Relaxed structures: Pnma Cr3C(011) on Fm-3m Cu(100)

1 cell of Cr3C(011) on 6 of Cu(100), with [100] along [011]; the film is strained by −2.7% and −4.6% in the plane and +4.5% along its normal. The learned potential PET-MAD placed the film on the substrate, for up to three pairs of terminations. DFT then relaxed up to 6 Å on each side of the interface, with the rest of the substrate held and the rest of the film rigid, and the same atoms of each slab alone.

The interface (16 C, 48 Cr and 42 Cu atoms), relaxed in r2SCAN+rVV10:
106
Lattice="5.0479 0 0 0 7.5718 0 0 0 40.32" pbc="T T F"
Cu 0 2.523 6.807
Cu 2.524 2.523 6.807
Cu 0 5.047 6.807
Cu 2.524 5.047 6.807
Cu 0 7.57 6.807
Cu 2.524 7.57 6.807
Cu 1.261 1.261 8.525
Cu 3.785 1.261 8.525
Cu 1.261 3.784 8.525
Cu 3.785 3.784 8.525
Cu 1.261 6.308 8.525
Cu 3.785 6.308 8.525
Cu 0.001 0.001 10.303
Cu 2.525 0.001 10.303
Cu 0.001 2.525 10.303
Cu 2.525 2.525 10.303
Cu 0.001 5.049 10.303
Cu 2.525 5.049 10.303
Cu 1.262 1.262 12.056
Cu 3.786 1.262 12.056
Cu 1.262 3.786 12.056
Cu 3.786 3.786 12.056
Cu 1.262 6.31 12.056
Cu 3.786 6.31 12.056
Cu 2.499 0.009 13.827
Cu 5.032 0.017 13.826
Cu 0.001 2.539 13.849
Cu 2.51 2.549 13.843
Cu 0.026 5.009 13.828
Cu 2.531 5.01 13.834
Cu 1.253 6.283 15.549
Cu 3.784 6.255 15.499
Cu 1.192 1.304 15.635
Cu 3.701 1.314 15.561
Cu 3.899 3.765 15.71
Cu 1.348 3.776 15.755
Cu 4.82 0.021 17.173
Cu 2.416 7.459 17.28
Cu 2.847 5.095 17.43
Cu 2.545 2.397 17.479
Cu 0.272 5.198 17.502
Cu 5.003 2.522 17.659
Cr 0.854 0.182 19.194
Cr 1.71 3.919 19.206
Cr 3.483 0.957 19.435
C 1.778 1.873 19.521
C 0.666 5.551 19.537
Cr 4.102 4.405 19.627
Cr 2.445 6.157 20.208
Cr 0.033 2.352 20.298
Cr 4.849 6.68 20.89
Cr 2.595 2.856 21.075
Cr 1.66 0.737 21.423
Cr 0.815 4.562 21.434
C 4.391 3.277 21.94
C 3.11 7.024 21.914
Cr 4.094 1.164 22.102
Cr 3.41 4.972 22.102
Cr 0.88 2.484 22.925
Cr 1.567 6.274 22.901
C 1.873 4.181 23.147
C 0.6 0.408 23.157
Cr 3.369 2.931 23.636
Cr 4.145 6.726 23.609
Cr 2.357 0.848 24.099
Cr 0.102 4.647 24.085
Cr 4.88 1.369 24.764
Cr 2.624 5.154 24.765
Cr 1.608 3.066 25.299
Cr 0.849 6.852 25.296
C 3.143 1.846 25.671
C 4.363 5.632 25.669
Cr 4.109 3.546 25.974
Cr 3.394 7.33 25.974
Cr 1.586 1.103 26.752
Cr 0.874 4.891 26.752
C 0.62 2.803 27.061
C 1.84 6.589 27.06
Cr 4.134 1.583 27.43
Cr 3.372 5.371 27.43
Cr 2.359 3.281 27.963
Cr 0.101 7.066 27.965
Cr 2.645 0.015 28.603
Cr 4.859 3.802 28.602
Cr 0.865 1.734 29.152
Cr 1.592 5.521 29.152
C 4.363 0.506 29.512
C 3.143 4.293 29.512
Cr 3.411 2.211 29.858
Cr 4.092 5.999 29.859
Cr 1.572 3.564 30.571
Cr 0.885 7.352 30.572
C 1.818 1.482 30.96
C 0.64 5.267 30.959
Cr 3.386 0.255 31.301
Cr 4.12 4.037 31.3
Cr 0.071 1.948 31.896
Cr 2.387 5.733 31.888
Cr 2.583 2.525 32.482
Cr 4.919 6.311 32.48
Cr 1.609 0.379 32.944
Cr 0.843 4.171 32.945
C 4.249 3.157 33.255
C 3.255 6.941 33.254
Cr 4.252 1.028 33.581
Cr 3.247 4.813 33.579

The strained slab of Pnma Cr3C(011) alone (16 C and 48 Cr atoms), relaxed in r2SCAN+rVV10:
64
Lattice="5.0479 0 0 0 7.5718 0 0 0 28" pbc="T T F"
Cr 1.741 3.682 6.759
Cr 0.69 7.468 6.759
C 1.677 1.593 7.074
C 0.755 5.379 7.074
Cr 3.308 0.581 7.422
Cr 4.171 4.366 7.421
Cr 5.044 2.212 7.875
Cr 2.436 5.997 7.875
Cr 2.531 2.812 8.523
Cr 4.949 6.598 8.522
Cr 1.587 0.717 9.057
Cr 0.844 4.503 9.057
C 4.311 3.266 9.415
C 3.168 7.053 9.415
Cr 4.094 1.181 9.784
Cr 3.386 4.967 9.783
Cr 0.847 2.516 10.524
Cr 1.585 6.302 10.524
C 0.605 0.43 10.84
C 1.827 4.216 10.839
Cr 3.359 2.971 11.233
Cr 4.12 6.757 11.233
Cr 2.347 0.912 11.744
Cr 0.085 4.697 11.743
Cr 4.868 1.426 12.401
Cr 2.611 5.211 12.402
Cr 1.595 3.124 12.935
Cr 0.836 6.909 12.933
C 3.131 1.903 13.307
C 4.35 5.689 13.306
Cr 4.097 3.603 13.611
Cr 3.382 7.387 13.611
Cr 1.573 1.16 14.389
Cr 0.862 4.948 14.389
C 0.607 2.86 14.698
C 1.827 6.646 14.697
Cr 4.122 1.641 15.067
Cr 3.36 5.428 15.067
Cr 2.347 3.338 15.6
Cr 0.088 7.123 15.602
Cr 2.632 0.072 16.24
Cr 4.846 3.86 16.238
Cr 0.853 1.791 16.789
Cr 1.58 5.578 16.789
C 4.351 0.564 17.149
C 3.131 4.35 17.149
Cr 3.398 2.269 17.495
Cr 4.08 6.056 17.496
Cr 1.56 3.621 18.209
Cr 0.873 7.409 18.209
C 1.805 1.539 18.597
C 0.628 5.324 18.596
Cr 3.374 0.312 18.938
Cr 4.107 4.094 18.937
Cr 0.059 2.006 19.532
Cr 2.374 5.791 19.525
Cr 2.57 2.582 20.119
Cr 4.906 6.368 20.117
Cr 1.597 0.436 20.581
Cr 0.831 4.228 20.582
C 4.236 3.214 20.892
C 3.243 6.998 20.891
Cr 4.239 1.085 21.218
Cr 3.234 4.871 21.216

The interface (16 C, 48 Cr and 42 Cu atoms), relaxed in r2SCAN+rVV10:
106
Lattice="5.0479 0 0 0 7.5718 0 0 0 40.32" pbc="T T F"
Cu 0 2.523 6.937
Cu 2.524 2.523 6.937
Cu 0 5.047 6.937
Cu 2.524 5.047 6.937
Cu 0 7.57 6.937
Cu 2.524 7.57 6.937
Cu 1.261 1.261 8.655
Cu 3.785 1.261 8.655
Cu 1.261 3.784 8.655
Cu 3.785 3.784 8.655
Cu 1.261 6.308 8.655
Cu 3.785 6.308 8.655
Cu 0.001 0.001 10.433
Cu 2.525 0.001 10.433
Cu 0.001 2.525 10.433
Cu 2.525 2.525 10.433
Cu 0.001 5.049 10.433
Cu 2.525 5.049 10.433
Cu 1.262 1.262 12.187
Cu 3.786 1.262 12.187
Cu 1.262 3.786 12.187
Cu 3.786 3.786 12.187
Cu 1.262 6.31 12.187
Cu 3.786 6.31 12.187
Cu 0.007 5.054 13.936
Cu 0.005 0.015 13.954
Cu 2.515 0.017 13.969
Cu 2.505 2.516 13.993
Cu 5.025 2.514 13.958
Cu 2.541 5.039 13.96
Cu 1.223 3.814 15.683
Cu 1.3 6.323 15.714
Cu 3.836 6.317 15.672
Cu 1.17 1.268 15.799
Cu 3.736 1.252 15.775
Cu 3.819 3.757 15.766
Cu 2.666 5.143 17.377
Cu 2.276 2.662 17.465
Cu 5.028 7.364 17.516
Cu 2.559 0.074 17.583
Cu 0.201 4.951 17.617
Cu 4.811 2.406 17.709
Cr 3.65 4.232 19.402
Cr 1.03 0.669 19.46
Cr 1.822 6.034 19.533
Cr 2.941 2.053 19.613
C 0.486 4.631 19.991
Cr 4.584 6.405 20.176
C 4.272 0.857 20.306
Cr 0.172 2.642 20.279
Cr 2.018 3.873 21.029
Cr 2.719 0.052 21.12
C 3.011 5.578 21.144
C 1.746 1.786 21.276
Cr 4.508 4.367 21.782
Cr 0.277 0.524 21.901
Cr 3.518 2.217 22.219
Cr 1.259 5.973 22.21
Cr 0.986 2.742 22.907
Cr 3.786 6.456 22.881
Cr 2.038 0.627 23.504
Cr 2.743 4.405 23.501
C 4.294 3.175 23.822
C 0.468 6.961 23.811
Cr 4.564 1.109 24.179
Cr 0.19 4.893 24.181
Cr 2.738 2.44 24.929
Cr 2.026 6.227 24.928
C 2.992 0.353 25.237
C 1.772 4.139 25.237
Cr 0.238 2.92 25.607
Cr 4.524 6.708 25.606
Cr 1.253 0.831 26.141
Cr 3.511 4.617 26.14
Cr 3.776 1.32 26.801
Cr 0.984 5.107 26.801
Cr 2.001 3.018 27.333
Cr 2.76 6.805 27.335
C 0.467 1.798 27.706
C 4.295 5.584 27.707
Cr 4.546 3.496 28.01
Cr 0.213 7.284 28.011
Cr 2.041 1.064 28.739
Cr 2.72 4.848 28.738
C 2.986 2.773 29.131
C 1.776 6.559 29.133
Cr 4.544 1.547 29.465
Cr 0.215 5.333 29.467
Cr 1.269 3.266 30.035
Cr 3.492 7.053 30.034
Cr 0.935 0.001 30.656
Cr 3.824 3.787 30.655
Cr 2.744 1.669 31.111
Cr 2.015 5.452 31.11
C 4.239 0.426 31.682
C 0.519 4.212 31.684
Cr 0.205 2.151 31.91
Cr 4.551 5.934 31.912
Cr 2.118 3.383 32.671
Cr 2.641 7.166 32.668
C 1.74 1.396 32.878
C 3.015 5.184 32.883
Cr 0.361 0.043 33.287
Cr 4.393 3.824 33.285
Cr 1.134 5.443 33.45
Cr 3.621 1.654 33.451

The strained slab of Pnma Cr3C(011) alone (16 C and 48 Cr atoms), relaxed in r2SCAN+rVV10:
64
Lattice="5.0479 0 0 0 7.5718 0 0 0 28" pbc="T T F"
Cr 1.056 0.576 7.054
Cr 2.873 2.169 7.142
Cr 3.672 4.361 7.054
Cr 1.855 5.958 7.142
C 4.23 0.819 7.537
C 0.498 4.605 7.533
Cr 0.119 2.623 7.771
Cr 4.61 6.408 7.771
Cr 2.736 0.094 8.58
Cr 1.992 3.88 8.579
C 1.717 1.805 8.777
C 3.011 5.592 8.777
Cr 0.215 0.568 9.36
Cr 4.513 4.354 9.359
Cr 3.473 2.244 9.784
Cr 1.256 6.029 9.785
Cr 0.955 2.747 10.425
Cr 3.773 6.532 10.425
Cr 2.003 0.664 11.023
Cr 2.726 4.449 11.023
C 4.276 3.222 11.358
C 0.452 7.008 11.358
Cr 4.549 1.149 11.715
Cr 0.179 4.935 11.715
Cr 2.72 2.477 12.459
Cr 2.009 6.265 12.459
C 2.974 0.391 12.767
C 1.754 4.177 12.768
Cr 0.221 2.957 13.137
Cr 4.507 6.745 13.137
Cr 1.235 0.868 13.672
Cr 3.494 4.655 13.67
Cr 3.759 1.358 14.332
Cr 0.967 5.145 14.332
Cr 1.983 3.056 14.863
Cr 2.742 6.842 14.865
C 0.45 1.836 15.236
C 4.278 5.622 15.238
Cr 4.529 3.534 15.541
Cr 0.196 7.322 15.541
Cr 2.023 1.101 16.269
Cr 2.702 4.886 16.268
C 2.968 2.811 16.662
C 1.759 6.597 16.663
Cr 4.527 1.585 16.995
Cr 0.198 5.371 16.997
Cr 1.251 3.304 17.565
Cr 3.475 7.09 17.564
Cr 0.918 0.039 18.187
Cr 3.806 3.824 18.186
Cr 2.726 1.706 18.642
Cr 1.998 5.489 18.64
C 4.222 0.464 19.213
C 0.502 4.25 19.214
Cr 0.188 2.188 19.44
Cr 4.534 5.972 19.443
Cr 2.101 3.42 20.201
Cr 2.624 7.203 20.199
C 1.723 1.434 20.408
C 2.998 5.222 20.413
Cr 0.344 0.081 20.817
Cr 4.376 3.862 20.815
Cr 3.604 1.691 20.982
Cr 1.117 5.481 20.98
